Relaxed surfaces of Zr5B8Cd4Pb (P-3m1)

Miller indices refer to the conventional cell with roughly a = 3.2 Å, c = 29.8 Å. A slab's termination, or an adsorbate's site, needn't be the most stable one. Unless it was free, the lattice is the bulk crystal's, which may come from another functional.

A (0001) slab (16 B, 8 Cd, 2 Pb and 10 Zr atoms), relaxed in r2SCAN with the first 28 atoms held:
36
Lattice="3.1882 0 0 0 5.522 0 0 0 42.0167" pbc="T T F"
Cd 1.594 0.92 12.906
Cd 0 3.681 12.906
Zr 0 0 15.45
Zr 1.594 2.761 15.45
B 0 1.841 17.146
B 1.594 4.602 17.146
B 1.594 0.92 17.153
B 0 3.681 17.153
Zr 0 0 18.925
Zr 1.594 2.761 18.925
B 1.594 0.92 20.697
B 0 1.841 20.695
B 0 3.681 20.697
B 1.594 4.602 20.695
Zr 0 0 22.467
Zr 1.594 2.761 22.467
B 1.594 0.92 24.239
B 0 1.841 24.237
B 0 3.681 24.239
B 1.594 4.602 24.237
Zr 0 0 26.009
Zr 1.594 2.761 26.009
B 1.594 0.92 27.787
B 0 1.841 27.78
B 0 3.681 27.787
B 1.594 4.602 27.78
Zr 0 0 29.484
Zr 1.594 2.761 29.484
Pb 1.591 0.968 7.78
Pb 3.187 3.73 7.794
Cd 0 1.84 10.482
Cd 1.593 4.603 10.484
Cd 0 1.836 32.042
Cd 1.595 4.596 32.042
Cd 1.594 0.898 34.574
Cd 0.001 3.659 34.575

A (01-15) slab (40 B, 20 Cd, 5 Pb and 25 Zr atoms), relaxed in r2SCAN with the first 32 atoms held:
90
Lattice="3.1882 0 0 -1.5941 32.9635 0 0 0 27.4417" pbc="T T F"
Zr 0 30.903 11.491
Cd 1.594 15.182 11.647
B 1.594 32.896 11.585
Cd 0 12.536 11.853
B 0 7.915 11.958
Zr 1.594 9.841 12.083
B 1.594 0.32 12.42
Zr 0 2.313 12.514
B 1.594 4.305 12.609
Zr 0 27.748 12.946
B 1.594 29.674 13.071
Cd 1.594 25.053 13.175
B 0 4.692 13.444
Cd 0 22.407 13.382
Zr 1.594 6.685 13.538
B 0 8.68 13.632
Pb 1.594 19.373 13.768
B 0 30.066 13.904
Zr 1.594 32.06 13.998
B 1.594 1.089 14.092
Cd 0 16.338 14.154
Cd 1.594 13.692 14.361
B 1.594 9.071 14.465
Zr 0 10.997 14.59
B 0 1.476 14.927
Zr 1.594 3.469 15.022
B 0 5.462 15.116
Zr 1.594 28.904 15.453
B 0 30.83 15.578
Cd 0 26.209 15.683
Cd 1.594 23.563 15.889
B 1.594 5.849 15.951
Zr 0 0.1 7.582
B 1.594 1.9 7.75
Cd 1.594 23.047 7.7
Zr 0 25.731 7.708
B 1.594 27.377 8.178
B 0 2.361 8.397
Pb 1.594 16.473 8.428
Zr 1.594 4.356 8.548
Cd 0 20.678 8.594
B 0 6.251 8.76
B 0 27.813 8.877
Zr 1.594 29.765 9.006
Cd 0 13.829 9.103
B 0 31.776 9.093
Cd 1.594 11.314 9.226
B 1.594 6.704 9.398
Zr 0 8.577 9.586
B 1.594 32.145 9.899
Zr 1.594 1.148 10.06
B 0 3.166 10.095
Cd 0 23.921 10.409
Zr 1.594 26.588 10.423
B 0 28.525 10.561
B 1.594 3.548 10.925
Pb 0 18.175 10.903
Zr 0 5.514 11.081
B 1.594 7.508 11.135
Cd 1.594 21.36 11.066
B 1.594 28.92 11.374
Zr 0 7.842 15.984
B 1.594 9.82 16.153
B 1.594 31.215 16.394
Zr 1.594 0.258 16.455
Cd 1.594 17.379 16.477
B 0 2.235 16.622
Pb 0 20.529 16.628
B 0 10.201 16.977
Zr 1.594 12.153 17.1
Cd 0 14.822 17.152
B 1.594 2.608 17.455
Zr 0 4.667 17.562
B 1.594 6.669 17.624
Zr 0 30.108 17.931
B 1.594 31.974 18.106
B 0 7.11 18.303
Cd 1.594 27.398 18.316
Cd 0 24.892 18.426
Zr 1.594 8.937 18.54
B 0 10.937 18.639
B 0 32.398 18.749
Zr 0 1.281 18.993
Cd 0 18.032 18.959
Pb 1.594 22.253 19.084
B 1.594 3.361 19.209
B 1.594 11.381 19.33
B 0 3.552 19.656
Zr 0 12.99 19.843
Cd 1.594 15.672 19.866

A (10-15) slab (40 B, 20 Cd, 5 Pb and 25 Zr atoms), relaxed in r2SCAN with the first 32 atoms held:
90
Lattice="3.1882 0 0 1.5941 32.9635 0 0 0 27.4424" pbc="T T F"
Zr 1.594 2.06 11.491
B 3.188 0.066 11.584
Cd 1.594 11.328 11.711
B 1.594 25.055 11.961
Zr 3.188 23.122 12.083
Cd 1.594 8.296 12.34
B 3.188 32.645 12.421
Zr 1.594 30.651 12.514
B 3.188 28.656 12.608
Cd 3.188 20.042 12.689
Zr 1.594 5.216 12.946
B 3.188 3.283 13.068
Cd 3.188 17.011 13.318
B 1.594 28.273 13.445
Zr 3.188 26.278 13.538
B 1.594 24.278 13.629
Pb 3.188 13.591 13.768
B 1.594 2.904 13.907
Zr 3.188 0.904 13.998
B 3.188 31.873 14.091
Cd 3.188 10.171 14.218
B 3.188 23.899 14.468
Zr 1.594 21.966 14.59
Cd 3.188 7.14 14.847
B 1.594 31.489 14.928
Zr 3.188 29.495 15.022
B 1.594 27.5 15.115
Cd 1.594 18.886 15.196
Zr 3.188 4.059 15.453
B 1.594 2.127 15.576
Cd 1.594 15.854 15.825
B 3.188 27.116 15.952
Zr 1.594 32.878 7.584
B 3.188 31.078 7.749
Zr 1.594 7.221 7.772
Cd 3.188 22.305 7.935
B 3.188 5.558 8.168
Pb 3.188 16.478 8.3
Cd 3.188 19.421 8.415
B 1.594 30.619 8.398
Zr 3.188 28.628 8.547
B 1.594 26.768 8.768
B 1.594 5.143 8.874
Zr 3.188 3.196 9.007
B 1.594 1.191 9.097
Cd 3.188 12.3 9.296
B 3.188 26.297 9.406
Cd 3.188 9.368 9.453
Zr 1.594 24.422 9.526
B 3.188 0.818 9.901
B 1.594 29.81 10.098
Zr 3.188 31.821 10.062
Cd 1.594 21.188 10.305
Zr 3.188 6.397 10.427
B 1.594 4.439 10.557
Pb 1.594 14.755 10.803
Cd 1.594 18.026 10.867
B 3.188 29.423 10.925
B 3.188 25.455 11.131
Zr 1.594 27.46 11.088
B 3.188 4.05 11.375
Zr 1.594 25.12 15.983
B 3.188 23.139 16.153
B 3.188 1.746 16.398
Zr 3.188 32.693 16.447
B 1.594 30.72 16.621
Cd 1.594 9.187 16.664
Pb 1.594 12.44 16.744
B 1.594 22.765 16.983
Zr 3.188 20.791 17.091
Cd 1.594 6.024 17.206
B 3.188 30.342 17.453
B 3.188 26.294 17.624
Zr 1.594 28.29 17.556
Zr 1.594 2.815 17.991
B 3.188 0.948 18.09
Cd 3.188 17.825 18.076
Cd 3.188 14.898 18.251
B 1.594 25.854 18.302
Zr 3.188 24.026 18.537
B 1.594 22.032 18.646
B 1.594 0.511 18.736
Zr 1.594 31.658 18.992
Cd 3.188 7.801 19.096
B 3.188 29.582 19.207
Pb 3.188 10.742 19.255
B 3.188 21.6 19.341
Cd 3.188 4.926 19.586
B 1.594 29.386 19.655
Zr 1.594 19.969 19.768

A (01-15) slab (40 B, 20 Cd, 5 Pb and 25 Zr atoms), relaxed in r2SCAN with the first 34 atoms held:
90
Lattice="3.1882 0 0 -1.5941 32.9635 0 0 0 28.1284" pbc="T T F"
Cd 1.594 16.625 11.899
B 0 31.874 11.961
Zr 0 0.904 12.055
B 1.594 2.898 12.149
Pb 0 13.591 12.285
B 1.594 24.284 12.421
Zr 0 26.278 12.514
B 1.594 28.271 12.609
Cd 1.594 10.557 12.671
Cd 0 7.911 12.877
B 0 3.29 12.982
Zr 1.594 5.216 13.107
B 0 28.658 13.444
Zr 1.594 30.651 13.538
B 0 32.644 13.633
Zr 0 23.122 13.97
B 1.594 25.048 14.095
Cd 1.594 20.427 14.199
Cd 0 17.781 14.406
B 0 0.067 14.468
Zr 1.594 2.06 14.562
B 0 4.054 14.656
Pb 1.594 14.747 14.792
B 0 25.44 14.928
Zr 1.594 27.435 15.022
B 0 29.427 15.116
Cd 0 11.713 15.178
Cd 1.594 9.067 15.385
B 1.594 4.446 15.489
Zr 0 6.372 15.614
B 1.594 29.814 15.951
Zr 0 31.807 16.046
B 0 0.836 16.14
Zr 1.594 24.279 16.477
Zr 0 24.109 7.558
B 1.594 25.911 7.746
B 0 26.365 8.398
Zr 1.594 28.376 8.531
Cd 1.594 18.296 8.664
Zr 0 20.968 8.836
B 0 30.215 8.762
B 1.594 22.845 9.067
Cd 0 15.832 9.447
B 1.594 30.695 9.41
Zr 0 32.696 9.557
Pb 1.594 12.018 9.718
B 0 1.64 9.753
B 0 23.197 9.884
Cd 0 9.253 10.118
Zr 1.594 25.149 10.063
B 0 27.158 10.094
Cd 1.594 6.718 10.262
B 1.594 2.087 10.403
Zr 0 3.962 10.599
B 1.594 27.536 10.924
Zr 0 29.504 11.077
B 1.594 31.496 11.117
Zr 1.594 21.975 11.381
Cd 0 19.255 11.49
B 0 23.897 11.607
B 0 26.21 16.609
Cd 0 21.522 16.666
B 1.594 1.21 16.981
Zr 0 3.209 17.018
Cd 1.594 18.834 16.952
B 1.594 5.185 17.182
B 1.594 26.582 17.443
Cd 1.594 12.763 17.49
Zr 0 28.652 17.571
B 1.594 30.651 17.657
Pb 0 15.985 17.802
B 0 5.57 18.005
Zr 1.594 7.519 18.131
Cd 0 10.192 18.172
B 0 31.11 18.338
Zr 1.594 32.954 18.559
B 1.594 2.002 18.677
Zr 0 25.306 18.934
Cd 1.594 22.598 19.249
B 1.594 27.31 19.169
B 0 2.467 19.332
Cd 0 20.088 19.422
Zr 1.594 4.297 19.575
B 0 27.493 19.625
B 0 6.297 19.666
Cd 0 13.397 19.972
B 1.594 6.742 20.36
Pb 1.594 17.523 20.39
Zr 0 8.351 20.876
Cd 1.594 11.035 20.882

A (01-14) slab (32 B, 16 Cd, 4 Pb and 20 Zr atoms), relaxed in r2SCAN with the first 30 atoms held:
72
Lattice="3.1882 0 0 0 31.9058 0 0 0 25.2231" pbc="T T F"
B 0 30.882 11.066
B 1.594 6.585 11.202
Cd 0 19.964 11.17
Cd 1.594 22.618 11.172
Zr 0 25.323 11.155
Zr 1.594 0.956 11.316
Pb 1.594 16.909 11.316
B 1.594 27.233 11.431
Zr 0 8.495 11.478
Cd 1.594 11.2 11.461
Cd 0 13.854 11.463
B 0 2.935 11.567
B 0 27.558 12.292
B 1.594 3.255 12.43
Zr 1.594 29.539 12.542
Zr 0 5.234 12.681
B 0 31.518 12.793
B 1.594 7.215 12.931
Zr 1.594 26.278 13.745
B 1.594 31.838 13.656
B 0 7.54 13.792
Cd 1.594 20.919 13.761
Cd 0 23.573 13.762
Zr 0 1.911 13.907
Pb 0 17.864 13.907
B 0 28.188 14.022
Zr 1.594 9.45 14.068
Cd 0 12.155 14.051
Cd 1.594 14.809 14.053
B 1.594 3.891 14.157
Zr 0 3.416 7.598
B 1.594 5.218 7.898
B 0 29.813 7.932
Cd 0 21.819 8.434
Zr 1.594 24.549 8.442
B 1.594 29.975 8.404
Pb 0 15.744 8.496
B 0 5.615 8.569
Cd 1.594 19.146 8.699
Zr 0 0.094 8.758
Cd 0 10.261 8.773
Cd 1.594 12.841 8.822
Zr 1.594 7.479 8.908
B 1.594 2.041 9.003
B 0 26.182 8.963
B 1.594 26.576 9.698
B 0 2.351 9.837
Zr 0 28.558 9.926
Zr 1.594 4.28 10.152
B 1.594 30.582 10.195
B 0 6.262 10.36
B 1.594 28.511 14.863
B 0 4.191 15.028
Zr 0 30.493 15.072
Zr 1.594 6.215 15.297
B 1.594 0.516 15.386
B 0 8.197 15.525
B 0 0.826 16.22
B 1.594 8.591 16.26
Zr 0 27.294 16.315
Cd 0 21.932 16.401
Zr 1.594 2.773 16.465
Cd 0 15.627 16.524
Cd 1.594 24.512 16.451
Pb 1.594 19.029 16.727
B 1.594 29.158 16.654
B 0 4.798 16.819
Zr 0 10.224 16.781
Cd 1.594 12.954 16.789
B 1.594 4.96 17.291
B 0 29.555 17.325
Zr 1.594 31.357 17.625

A (10-15) slab (40 B, 20 Cd, 5 Pb and 25 Zr atoms), relaxed in r2SCAN with the first 43 atoms held:
90
Lattice="3.1882 0 0 1.5941 32.9635 0 0 0 29.1802" pbc="T T F"
Zr 1.594 21.966 11.651
Cd 3.188 7.14 11.908
B 1.594 31.489 11.989
Zr 3.188 29.495 12.083
B 1.594 27.5 12.177
Cd 1.594 18.886 12.258
Zr 3.188 4.059 12.514
B 1.594 2.127 12.637
Cd 1.594 15.854 12.887
B 3.188 27.116 13.013
Zr 1.594 25.122 13.107
B 3.188 23.121 13.198
Pb 1.594 12.435 13.337
B 3.188 1.748 13.475
Zr 3.188 32.711 13.566
B 1.594 30.716 13.66
Cd 1.594 9.015 13.786
B 1.594 22.742 14.036
Zr 3.188 20.81 14.159
Cd 1.594 5.984 14.415
B 3.188 30.333 14.496
Zr 1.594 28.338 14.59
B 3.188 26.344 14.684
Cd 3.188 17.729 14.765
Zr 1.594 2.903 15.022
B 3.188 0.971 15.144
Cd 3.188 14.698 15.394
B 1.594 25.96 15.52
Zr 3.188 23.966 15.614
B 1.594 21.965 15.705
Pb 3.188 11.278 15.844
B 1.594 0.592 15.983
Zr 1.594 31.555 16.073
B 3.188 29.56 16.167
Cd 3.188 7.859 16.294
B 3.188 21.586 16.543
Zr 1.594 19.653 16.666
Cd 3.188 4.827 16.923
B 1.594 29.176 17.004
Zr 3.188 27.182 17.097
B 1.594 25.188 17.191
Cd 1.594 16.573 17.272
Zr 3.188 1.747 17.529
Zr 3.188 6.123 7.443
B 1.594 4.454 7.773
B 3.188 3.997 8.453
Zr 1.594 1.996 8.562
B 3.188 0.154 8.792
Cd 1.594 8.292 9.204
B 3.188 32.652 9.447
Zr 1.594 30.631 9.572
B 3.188 28.775 9.79
Cd 3.188 19.947 9.878
Zr 1.594 5.228 10.039
B 3.188 3.255 10.122
Cd 3.188 17.018 10.33
B 1.594 28.297 10.444
Pb 3.188 14.025 10.623
Zr 3.188 26.281 10.608
B 1.594 24.385 10.813
B 1.594 2.876 10.952
Zr 3.188 0.896 11.111
Cd 3.188 10.165 11.071
B 3.188 31.86 11.144
B 3.188 23.917 11.463
B 3.188 32.756 17.709
Cd 1.594 13.672 17.812
B 3.188 24.82 18.035
Zr 1.594 22.82 18.068
B 3.188 20.839 18.234
B 1.594 32.288 18.363
Zr 3.188 30.401 18.573
Cd 1.594 6.863 18.703
B 1.594 28.382 18.733
Pb 1.594 10.116 18.902
B 1.594 20.466 19.062
Zr 3.188 18.494 19.179
B 3.188 27.906 19.389
Cd 1.594 3.445 19.541
Zr 1.594 26.053 19.608
B 3.188 24.036 19.728
Cd 3.188 12.632 20.196
Cd 3.188 15.537 20.198
B 1.594 23.576 20.383
Zr 3.188 21.74 20.62
B 1.594 19.748 20.727
Cd 3.188 5.411 20.942
Pb 3.188 8.399 21.336
B 3.188 19.321 21.427
Zr 1.594 17.696 21.864

A (01-12) slab (32 B, 16 Cd, 4 Pb and 20 Zr atoms), relaxed in r2SCAN with the first 27 atoms held:
72
Lattice="3.1882 0 0 0 30.4385 0 0 0 25.5438" pbc="T T F"
B 0 2.409 10.858
Zr 1.594 27.456 10.917
B 1.594 6.067 11.119
Cd 0 21.37 11.103
Zr 1.594 24.039 11.547
B 0 29.364 11.501
Zr 0 7.902 11.716
B 1.594 2.577 11.763
B 0 25.874 12.144
Cd 1.594 10.571 12.16
Zr 0 4.485 12.347
B 1.594 29.533 12.405
Cd 0 13.186 12.613
B 1.594 6.394 12.93
Zr 0 1.002 12.989
Pb 1.594 16.221 12.989
B 1.594 26.048 13.048
Cd 0 19.256 13.365
B 1.594 2.909 13.573
Zr 0 27.957 13.632
B 0 6.568 13.834
Cd 1.594 21.871 13.819
B 1.594 29.865 14.216
Zr 0 24.54 14.262
Zr 1.594 8.403 14.431
B 0 3.078 14.478
B 1.594 26.375 14.86
Pb 1.594 16.048 6.936
Zr 0 0.041 7.663
B 1.594 25.198 7.764
B 1.594 5.554 7.873
Cd 0 18.498 8.102
Zr 0 26.929 8.19
B 1.594 1.737 8.263
Cd 1.594 21.013 8.264
B 0 5.617 8.364
Zr 0 23.697 8.639
B 1.594 28.885 8.816
B 0 2.011 9.029
Zr 1.594 7.503 9.072
Cd 0 10.197 9.406
B 1.594 25.412 9.487
Zr 1.594 3.93 9.586
Cd 1.594 12.674 9.748
B 0 29.041 9.685
Pb 0 15.477 9.85
B 0 5.903 10.22
Zr 1.594 0.475 10.336
B 0 25.566 10.348
Cd 1.594 18.741 10.777
Zr 1.594 5.004 14.997
Cd 0 11.033 15.077
Cd 1.594 13.723 15.103
B 0 30.026 15.139
B 0 6.858 15.635
Zr 1.594 1.584 15.708
B 0 26.522 15.7
Pb 0 16.793 16.005
Cd 1.594 19.789 16.136
B 0 3.465 16.313
Zr 1.594 28.345 16.428
B 1.594 7.01 16.504
Cd 0 22.359 16.615
B 0 30.383 17.009
B 1.594 3.725 17.071
Zr 1.594 25.141 17.053
Zr 0 8.743 17.207
B 0 26.771 17.408
B 1.594 0.058 17.483
Cd 0 13.71 17.622
Zr 0 5.431 17.678
Cd 1.594 11.247 18.076

A (01-12) slab (32 B, 16 Cd, 4 Pb and 20 Zr atoms), relaxed in r2SCAN with the first 34 atoms held:
72
Lattice="3.1882 0 0 0 30.4385 0 0 0 28.6938" pbc="T T F"
B 1.594 2.577 11.763
B 0 25.874 12.144
Cd 1.594 10.571 12.16
Zr 0 4.485 12.347
B 1.594 29.533 12.405
Cd 0 13.186 12.613
B 1.594 6.394 12.93
Zr 0 1.002 12.989
Pb 1.594 16.221 12.989
B 1.594 26.048 13.048
Cd 0 19.256 13.365
B 1.594 2.909 13.573
Zr 0 27.957 13.632
B 0 6.568 13.834
Cd 1.594 21.871 13.819
B 1.594 29.865 14.216
Zr 0 24.54 14.262
Zr 1.594 8.403 14.431
B 0 3.078 14.478
Cd 0 11.072 14.875
B 1.594 26.375 14.86
Zr 1.594 4.986 15.062
B 0 30.034 15.121
Cd 1.594 13.687 15.329
B 0 6.895 15.646
Zr 1.594 1.503 15.705
Pb 0 16.722 15.705
B 0 26.549 15.763
Cd 1.594 19.757 16.08
B 0 3.41 16.288
Zr 1.594 28.458 16.347
B 1.594 7.069 16.549
Cd 0 22.372 16.534
B 0 30.366 16.931
B 1.594 5.477 7.878
B 0 5.56 8.374
Zr 1.594 7.442 9.035
B 1.594 28.942 9.146
Cd 0 10.167 9.38
B 0 29.028 9.642
Zr 1.594 3.99 9.674
Cd 1.594 12.683 9.868
Pb 0 15.567 10.002
B 0 5.898 10.222
Zr 1.594 0.512 10.318
Cd 1.594 18.791 10.76
Cd 0 21.45 10.823
B 0 2.417 10.898
Zr 1.594 27.461 10.959
B 1.594 6.054 11.115
B 0 29.368 11.502
Zr 1.594 24.05 11.584
Zr 0 7.902 11.715
Zr 1.594 25.041 16.979
Zr 0 8.893 17.11
B 1.594 3.575 17.192
B 0 26.889 17.579
Zr 0 5.482 17.735
B 1.594 0.087 17.796
Cd 1.594 11.493 17.871
Cd 0 14.152 17.934
Zr 0 1.992 18.376
B 1.594 27.045 18.472
Pb 1.594 17.376 18.692
Cd 0 20.26 18.826
Zr 0 28.953 19.02
B 1.594 3.915 19.052
Cd 1.594 22.776 19.313
B 0 4.001 19.548
Zr 0 25.501 19.659
B 1.594 27.383 20.32
B 0 27.466 20.815

A (01-13) slab (32 B, 16 Cd, 4 Pb and 20 Zr atoms), relaxed in r2SCAN with the first 33 atoms held:
72
Lattice="3.1882 0 0 -1.5941 31.0583 0 0 0 27.4756" pbc="T T F"
Zr 0 30.322 11.462
B 1.594 4.882 11.818
B 0 1.215 11.877
B 1.594 24.955 11.993
Zr 0 6.763 12.252
Zr 0 26.908 12.407
Cd 1.594 9.46 12.461
Cd 0 12.104 12.684
B 1.594 1.462 12.764
Pb 1.594 15.161 12.793
B 1.594 28.86 12.822
Cd 0 18.218 12.902
Cd 1.594 20.862 13.125
Zr 0 3.414 13.179
Zr 0 23.559 13.334
B 1.594 5.367 13.593
B 0 29.107 13.709
B 1.594 25.44 13.768
Zr 0 0 14.124
B 1.594 1.951 14.538
B 0 5.619 14.479
B 0 25.692 14.654
Zr 1.594 7.499 14.913
Cd 0 10.196 15.122
Zr 1.594 27.645 15.068
Cd 1.594 12.841 15.345
B 0 2.199 15.425
Pb 0 15.897 15.454
B 0 29.596 15.483
Cd 1.594 18.954 15.563
Zr 1.594 4.15 15.84
Cd 0 21.599 15.786
Zr 1.594 24.295 15.995
B 1.594 27.498 7.842
B 0 27.627 8.313
B 1.594 4.123 8.633
Zr 1.594 29.671 8.81
B 0 4.228 9.113
B 1.594 0.384 9.333
Zr 1.594 6.171 9.655
Cd 0 8.905 9.74
Pb 0 14.343 9.844
Zr 1.594 26.175 9.79
Cd 1.594 11.448 10.012
B 0 0.707 10.072
B 0 28.139 10.14
Cd 0 20.175 10.206
Cd 1.594 17.517 10.34
Zr 1.594 2.644 10.473
Zr 1.594 22.841 10.71
B 0 4.654 10.937
B 1.594 28.374 11.024
B 0 24.704 11.139
B 0 6.071 16.265
B 1.594 29.852 16.327
B 0 26.192 16.435
Zr 1.594 0.787 16.763
B 1.594 6.311 17.121
B 0 2.685 17.268
B 1.594 26.43 17.31
Zr 0 8.145 17.596
Zr 0 28.392 17.687
Cd 0 13.475 17.877
B 1.594 3.022 17.985
Cd 1.594 10.815 18.034
Cd 0 19.706 18.255
Zr 0 4.815 18.43
Pb 1.594 16.839 18.365
Cd 1.594 22.255 18.515
Zr 0 24.998 18.632
B 1.594 26.931 19.118
B 0 27.058 19.603

A (01-13) slab (32 B, 16 Cd, 4 Pb and 20 Zr atoms), relaxed in r2SCAN with the first 29 atoms held:
72
Lattice="3.1882 0 0 -1.5941 31.0583 0 0 0 25.5842" pbc="T T F"
B 1.594 2.935 11.048
Cd 0 13.577 10.967
Pb 1.594 16.634 11.077
B 1.594 30.332 11.106
Cd 0 19.69 11.186
Cd 1.594 22.335 11.409
Zr 0 4.886 11.462
Zr 0 25.032 11.617
B 1.594 6.839 11.877
B 0 30.58 11.992
B 1.594 26.912 12.052
Zr 0 1.473 12.407
B 1.594 3.424 12.822
B 0 7.092 12.762
B 0 27.164 12.937
Zr 1.594 8.972 13.197
Cd 0 11.669 13.405
Zr 1.594 29.117 13.352
Cd 1.594 14.313 13.628
B 0 3.671 13.709
Pb 0 17.37 13.738
B 1.594 0.01 13.767
Cd 1.594 20.427 13.847
Zr 1.594 5.623 14.123
Cd 0 23.071 14.07
Zr 1.594 25.768 14.279
B 0 7.576 14.538
B 0 0.258 14.653
B 0 27.649 14.713
B 1.594 2.088 7.843
B 0 25.842 7.755
Zr 1.594 7.526 7.985
Cd 0 10.266 7.965
Zr 1.594 27.654 8.026
Pb 0 15.738 8.152
B 0 2.231 8.32
Cd 1.594 12.816 8.263
Cd 0 21.66 8.539
Cd 1.594 18.989 8.606
B 0 29.463 8.584
Zr 1.594 24.42 8.746
Zr 1.594 4.224 8.845
B 0 6.139 9.261
B 1.594 29.789 9.303
B 0 26.234 9.445
Zr 1.594 0.682 9.722
B 1.594 6.37 10.121
B 0 2.695 10.154
B 1.594 26.445 10.294
Zr 0 8.258 10.523
Zr 0 28.374 10.749
Cd 1.594 10.951 10.765
Zr 1.594 2.221 15.003
B 1.594 7.825 15.424
B 0 4.123 15.489
B 1.594 27.922 15.54
Zr 0 9.729 15.916
Zr 0 29.866 16.087
Cd 1.594 12.465 16.219
Cd 0 15.122 16.228
B 1.594 4.365 16.338
B 0 0.792 16.456
Cd 0 21.228 16.592
Zr 0 6.3 16.75
Pb 1.594 18.225 16.677
Cd 1.594 23.852 16.796
Zr 0 26.699 17.028
B 1.594 1.162 17.176
B 1.594 28.35 17.211
B 1.594 8.273 17.263
Zr 0 2.869 17.637
B 0 8.378 17.765

A (10-14) slab (32 B, 16 Cd, 4 Pb and 20 Zr atoms), relaxed in r2SCAN with the first 34 atoms held:
72
Lattice="3.1882 0 0 0 31.9058 0 0 0 28.2744" pbc="T T F"
B 1.594 31.336 11.728
Cd 0 7.695 11.834
B 0 23.728 11.864
Cd 1.594 16.459 12.125
B 0 31.02 12.592
Zr 0 4.672 12.681
B 1.594 23.416 12.73
Pb 1.594 13.086 12.842
Zr 1.594 29.039 12.842
B 1.594 2.755 12.954
Zr 0 21.5 13.003
B 0 27.058 13.092
Cd 1.594 9.712 13.559
B 0 2.443 13.82
Cd 0 18.476 13.85
B 1.594 26.741 13.956
Zr 1.594 0.456 14.068
Zr 0 24.76 14.206
B 0 30.381 14.318
Cd 1.594 6.74 14.425
B 1.594 22.773 14.454
Cd 0 15.504 14.715
B 1.594 30.064 15.182
Zr 1.594 3.716 15.271
B 0 22.461 15.32
Pb 0 12.13 15.432
Zr 0 28.083 15.432
B 0 1.799 15.545
Zr 1.594 20.544 15.594
B 1.594 26.102 15.683
Cd 0 8.756 16.15
B 1.594 1.487 16.411
Cd 1.594 17.521 16.44
B 0 25.785 16.547
Zr 0 6.346 7.465
B 1.594 4.699 7.915
B 0 4.296 8.62
Zr 1.594 2.305 8.902
Cd 1.594 8.643 9.047
B 0 0.487 9.274
Cd 0 17.542 9.804
B 1.594 0.071 9.962
Zr 1.594 5.648 10.121
Pb 0 14.281 10.088
B 0 3.686 10.348
Zr 0 29.97 10.255
B 1.594 28.141 10.617
Cd 0 10.679 10.722
Cd 1.594 19.677 11.065
B 1.594 3.372 11.205
B 0 27.705 11.305
Zr 0 1.417 11.522
Zr 1.594 25.675 11.621
Zr 0 31.447 16.654
Zr 1.594 23.799 16.752
B 1.594 29.417 16.969
B 0 21.844 17.07
Cd 0 5.539 17.21
Cd 1.594 14.537 17.552
B 0 28.98 17.657
B 1.594 21.53 17.926
Zr 1.594 27.152 18.02
Pb 1.594 10.935 18.186
Zr 0 19.568 18.153
B 0 25.145 18.313
Cd 1.594 7.674 18.471
B 1.594 24.729 19.001
Cd 0 16.573 19.228
Zr 0 22.911 19.373
B 1.594 20.92 19.654
B 0 20.517 20.359
Zr 1.594 18.87 20.81

A (10-12) slab (32 B, 16 Cd, 4 Pb and 20 Zr atoms), relaxed in r2SCAN with the first 42 atoms held:
72
Lattice="3.1882 0 0 0 30.4385 0 0 0 30.2684" pbc="T T F"
B 1.594 0.572 12.288
Zr 0 5.899 12.334
Cd 1.594 11.015 12.342
Cd 0 16.919 12.496
Zr 1.594 22.035 12.504
B 0 27.362 12.55
B 1.594 4.057 12.93
Zr 1.594 25.453 13.134
B 0 0.407 13.193
Cd 1.594 8.233 13.701
B 0 23.537 13.716
B 0 3.897 13.837
Pb 0 13.717 13.777
Zr 1.594 28.936 13.777
Cd 1.594 19.2 13.852
Zr 1.594 1.98 14.419
B 0 27.026 14.36
B 1.594 23.377 14.623
B 0 0.071 15.003
Zr 1.594 5.398 15.05
Cd 0 10.514 15.058
Cd 1.594 16.418 15.211
Zr 0 21.534 15.219
B 1.594 26.861 15.266
B 0 3.556 15.646
Zr 0 24.952 15.849
B 1.594 30.344 15.908
Cd 0 7.732 16.416
B 1.594 23.036 16.432
Pb 1.594 13.216 16.492
Zr 0 28.435 16.492
B 1.594 3.396 16.552
Cd 0 18.699 16.567
Zr 0 1.48 17.134
B 1.594 26.526 17.075
B 0 22.876 17.338
B 1.594 30.009 17.718
Zr 0 4.897 17.765
Cd 1.594 10.013 17.773
Cd 0 15.917 17.926
Zr 1.594 21.033 17.934
B 0 26.36 17.981
B 1.594 4.952 7.894
B 0 4.851 8.374
Zr 1.594 2.867 9.029
B 0 1.139 9.72
Zr 1.594 6.395 9.666
Cd 1.594 17.771 10.108
B 0 4.519 10.222
B 1.594 0.874 10.455
Cd 0 20.153 10.69
Pb 1.594 14.535 10.861
Cd 0 8.831 10.958
B 1.594 4.366 11.119
Zr 0 29.4 11.08
Zr 0 2.486 11.755
B 1.594 27.64 11.766
Zr 1.594 24.447 18.513
B 0 29.731 18.502
B 0 22.566 19.15
Zr 1.594 27.97 19.188
Cd 1.594 18.101 19.31
Pb 0 12.397 19.407
Cd 1.594 6.779 19.578
B 0 26.058 19.813
B 1.594 22.413 20.046
Cd 0 9.162 20.161
B 1.594 25.793 20.549
Zr 0 20.537 20.602
Zr 0 24.065 21.24
B 1.594 22.081 21.895
B 0 21.98 22.374
